Relaxed structures: P63/mmc Mg(0001) on Pm-3m ZrIr3(111)

3 cells of Mg(0001) on 1 of ZrIr3(111), with [01-10] along [10-1]; the film is strained by +2.5% and +2.5% in the plane and −1.1% along its normal. The learned potential PET-MAD placed the film on the substrate, for up to three pairs of terminations. DFT then relaxed up to 6 Å on each side of the interface, with the rest of the substrate held and the rest of the film rigid, and the same atoms of each slab alone.

The interface (18 Ir, 15 Mg and 6 Zr atoms), relaxed in r2SCAN+rVV10:
39
Lattice="5.5759 0 0 -2.7879 4.8288 0 0 0 38.4" pbc="T T F"
Ir 0.003 1.609 7.249
Zr 2.792 1.608 7.245
Ir -1.395 4.023 7.248
Ir 1.392 4.019 7.249
Zr -0.005 3.222 9.444
Ir 1.399 0.811 9.46
Ir 4.178 0.807 9.46
Ir 2.787 3.213 9.46
Zr 0 0 11.741
Ir 2.788 0 11.741
Ir -1.394 2.414 11.741
Ir 1.394 2.414 11.741
Ir 0.006 1.615 14.025
Zr 2.796 1.609 13.987
Ir -1.384 4.02 14.029
Ir 1.391 4.019 14.022
Ir 1.422 0.809 16.29
Ir 4.194 0.789 16.27
Zr -0.009 3.203 16.343
Ir 2.788 3.219 16.271
Zr 0.086 0.032 18.416
Ir 4.071 2.334 18.513
Ir 1.382 2.456 18.634
Ir 0.046 4.783 18.642
Mg 2.251 1.284 20.832
Mg -0.559 2.937 20.794
Mg 1.919 4.31 21.09
Mg 0.228 1.234 23.448
Mg 3.027 2.799 23.508
Mg 0.167 4.433 23.546
Mg 2.044 1.182 26.06
Mg -0.744 2.792 26.06
Mg 2.044 4.401 26.06
Mg 0.187 1.177 28.645
Mg 2.975 2.786 28.645
Mg 0.187 4.396 28.645
Mg 2.046 1.181 31.232
Mg -0.742 2.79 31.232
Mg 2.046 4.4 31.232

The slab of Pm-3m ZrIr3(111) alone (18 Ir and 6 Zr atoms), relaxed in r2SCAN+rVV10:
24
Lattice="5.5759 0 0 -2.7879 4.8288 0 0 0 25.6" pbc="T T F"
Ir 0.003 1.609 7.173
Zr 2.792 1.608 7.169
Ir -1.395 4.023 7.172
Ir 1.392 4.019 7.173
Ir 1.399 0.811 9.384
Ir 4.178 0.807 9.384
Zr -0.005 3.222 9.368
Ir 2.787 3.213 9.383
Zr 0 0 11.665
Ir 2.788 0 11.665
Ir -1.394 2.414 11.665
Ir 1.394 2.414 11.665
Ir 0.002 1.604 13.941
Zr 2.79 1.609 13.933
Ir -1.394 4.024 13.94
Ir 1.4 4.025 13.941
Ir 1.379 0.786 16.228
Ir 4.208 0.79 16.228
Zr 0.009 3.214 16.195
Ir 2.797 3.241 16.228
Ir -1.366 2.425 18.409
Ir 1.398 2.411 18.406
Ir 0.004 4.799 18.409
Zr -2.787 4.828 18.497

The strained slab of P63/mmc Mg(0001) alone (15 Mg atoms), relaxed in r2SCAN+rVV10:
15
Lattice="5.5759 0 0 -2.7879 4.8288 0 0 0 24" pbc="T T F"
Mg 2.073 1.179 6.843
Mg -0.716 2.788 6.843
Mg 2.073 4.398 6.845
Mg 0.21 1.177 9.425
Mg 2.998 2.786 9.423
Mg 0.211 4.396 9.423
Mg 2.073 1.179 11.986
Mg -0.715 2.789 11.986
Mg 2.073 4.399 11.986
Mg 0.215 1.174 14.571
Mg 3.003 2.784 14.571
Mg 0.215 4.393 14.571
Mg 2.074 1.178 17.157
Mg -0.714 2.788 17.157
Mg 2.074 4.397 17.157
